Relaxed structures: P63/mmc Mg(0001) on P6/mmm VB2(10-11)

8 cells of Mg(0001) on 6 of VB2(10-11), with [1-540] along [1-543]; the film is strained by +2.7% and +1.2% in the plane and −0.9% along its normal. The learned potential PET-MAD placed the film on the substrate, for up to three pairs of terminations. DFT then relaxed up to 6 Å on each side of the interface, with the rest of the substrate held and the rest of the film rigid, and the same atoms of each slab alone.

The interface (B72Mg40V36), relaxed in r2SCAN+rVV10:
148
Lattice="-7.464 3.9666 0 -2.9856 -7.9332 0 0 0 35.84" pbc="T T F"
B -2.985 -6.72 6.637
B -7.463 -2.754 6.637
B -4.477 -2.754 6.637
B -1.492 -2.754 6.637
B -5.97 1.213 6.637
B -2.985 1.213 6.637
B -4.478 -6.083 7.062
V -8.957 -4.371 7.059
V -5.971 -4.371 7.059
V -2.986 -4.371 7.059
B -8.957 -2.117 7.062
B -5.971 -2.117 7.062
B -2.985 -2.117 7.062
V -7.464 -0.404 7.059
V -4.479 -0.404 7.059
V -1.493 -0.404 7.059
B -7.464 1.85 7.062
B -4.478 1.85 7.062
B -7.464 -5.028 8.56
B -4.478 -5.028 8.56
B -8.956 -1.061 8.56
B -5.971 -1.061 8.56
B -2.985 -1.061 8.56
B -7.464 2.906 8.56
V -2.985 -6.725 8.932
V -7.463 -2.759 8.932
V -4.478 -2.759 8.932
V -1.492 -2.759 8.932
V -5.97 1.208 8.932
V -2.985 1.208 8.932
B -8.957 -4.462 9.223
B -5.971 -4.462 9.223
B -2.985 -4.462 9.223
B -7.464 -0.495 9.223
B -4.478 -0.495 9.223
B -1.493 -0.495 9.223
B -8.957 -3.344 10.534
B -5.972 -3.344 10.534
B -2.986 -3.344 10.534
B -7.464 0.622 10.534
B -4.479 0.622 10.534
B -1.493 0.622 10.534
V -7.464 -5.056 10.856
V -4.478 -5.056 10.856
V -8.957 -1.09 10.856
V -5.971 -1.09 10.856
V -2.986 -1.09 10.856
V -7.464 2.877 10.856
B -2.986 -6.759 11.183
B -7.464 -2.792 11.183
B -4.478 -2.792 11.183
B -1.493 -2.792 11.183
B -5.971 1.175 11.183
B -2.986 1.175 11.183
B -5.971 -5.635 12.49
B -2.986 -5.635 12.49
B -7.464 -1.668 12.49
B -4.478 -1.668 12.49
B -1.493 -1.668 12.49
B -5.971 2.298 12.49
V -8.957 -3.366 12.804
V -5.971 -3.366 12.805
V -2.985 -3.365 12.805
V -7.463 0.6 12.805
V -4.479 0.598 12.806
V -1.494 0.599 12.805
B -7.465 -5.072 13.136
B -4.478 -5.072 13.135
B -8.955 -1.106 13.137
B -5.97 -1.108 13.141
B -2.986 -1.107 13.14
B -7.465 2.861 13.137
B -7.468 -3.948 14.448
B -4.478 -3.95 14.447
B -2.99 -7.916 14.452
B -1.488 -3.951 14.45
B -5.968 0.015 14.456
B -2.987 0.015 14.457
V -5.974 -5.644 14.763
V -2.985 -5.646 14.767
V -7.461 -1.683 14.774
V -4.477 -1.687 14.774
V -1.494 -1.685 14.765
V -5.973 2.287 14.761
B -8.962 -3.376 15.101
B -5.974 -3.38 15.1
B -2.983 -3.383 15.102
B -7.457 0.586 15.109
B -4.476 0.589 15.11
B -1.496 0.591 15.103
B -4.487 -6.244 16.506
B -8.958 -2.281 16.503
B -5.968 -2.296 16.512
B -2.985 -2.313 16.535
B -4.49 1.682 16.529
V -7.483 -3.989 16.631
V -4.479 -4.003 16.623
V -8.934 -0.036 16.623
V -5.943 -0.029 16.637
V -2.979 -0.022 16.64
V -0.02 -0.015 16.636
B -7.469 1.662 16.553
B -5.99 -5.638 17.045
B -1.508 -1.707 17.035
B -5.997 2.289 17.024
B -2.989 -5.645 17.074
B -7.456 -1.706 17.102
B -4.476 -1.726 17.087
Mg -4.637 -6.228 18.928
Mg -5.949 -3.085 18.893
Mg -9.024 -2.713 18.893
Mg -2.866 -3.551 18.957
Mg -4.782 2.221 19.005
Mg -7.218 -0.143 19.102
Mg -0.648 -1.2 19.155
Mg -4.015 -0.651 19.205
Mg -3.349 -7.296 21.634
Mg -4.522 -4.332 21.572
Mg -7.667 -3.84 21.592
Mg -2.456 -1.871 21.627
Mg -5.679 -1.387 21.636
Mg -8.845 -0.877 21.604
Mg -3.519 1.14 21.646
Mg -6.695 1.612 21.629
Mg -4.839 -6.161 24.162
Mg -2.786 -3.682 24.162
Mg -5.958 -3.186 24.162
Mg -9.131 -2.69 24.162
Mg -0.734 -1.202 24.162
Mg -3.906 -0.707 24.162
Mg -7.078 -0.211 24.162
Mg -5.025 2.268 24.162
Mg -3.395 -7.319 26.735
Mg -4.515 -4.343 26.735
Mg -7.687 -3.848 26.735
Mg -2.462 -1.864 26.735
Mg -5.635 -1.369 26.735
Mg -8.807 -0.873 26.735
Mg -3.582 1.111 26.735
Mg -6.754 1.606 26.735
Mg -4.839 -6.161 29.325
Mg -2.786 -3.682 29.325
Mg -5.959 -3.186 29.325
Mg -9.131 -2.69 29.325
Mg -0.734 -1.203 29.325
Mg -3.906 -0.707 29.325
Mg -7.078 -0.211 29.325
Mg -5.026 2.268 29.325

The strained slab of P63/mmc Mg(0001) alone (Mg40), relaxed in r2SCAN+rVV10:
40
Lattice="-7.464 3.9666 0 -2.9856 -7.9332 0 0 0 24" pbc="T T F"
Mg -4.815 -6.14 6.84
Mg -2.762 -3.661 6.841
Mg -5.934 -3.164 6.841
Mg -9.106 -2.669 6.84
Mg -0.71 -1.181 6.84
Mg -3.882 -0.685 6.84
Mg -7.054 -0.189 6.841
Mg -5.001 2.29 6.841
Mg -3.381 -7.301 9.474
Mg -4.501 -4.326 9.474
Mg -7.673 -3.83 9.474
Mg -2.448 -1.847 9.474
Mg -5.62 -1.351 9.474
Mg -8.792 -0.855 9.474
Mg -3.568 1.128 9.474
Mg -6.74 1.624 9.474
Mg -4.821 -6.143 11.999
Mg -2.769 -3.664 11.999
Mg -5.941 -3.168 11.999
Mg -9.113 -2.673 11.999
Mg -0.716 -1.185 11.999
Mg -3.888 -0.689 11.999
Mg -7.061 -0.193 11.999
Mg -5.008 2.286 11.999
Mg -3.378 -7.301 14.572
Mg -4.497 -4.326 14.572
Mg -7.67 -3.83 14.572
Mg -2.445 -1.847 14.572
Mg -5.617 -1.351 14.572
Mg -8.789 -0.855 14.572
Mg -3.565 1.128 14.572
Mg -6.737 1.624 14.572
Mg -4.821 -6.144 17.162
Mg -2.769 -3.665 17.162
Mg -5.941 -3.169 17.162
Mg -9.113 -2.673 17.162
Mg -0.716 -1.186 17.162
Mg -3.889 -0.69 17.162
Mg -7.061 -0.194 17.162
Mg -5.008 2.285 17.162
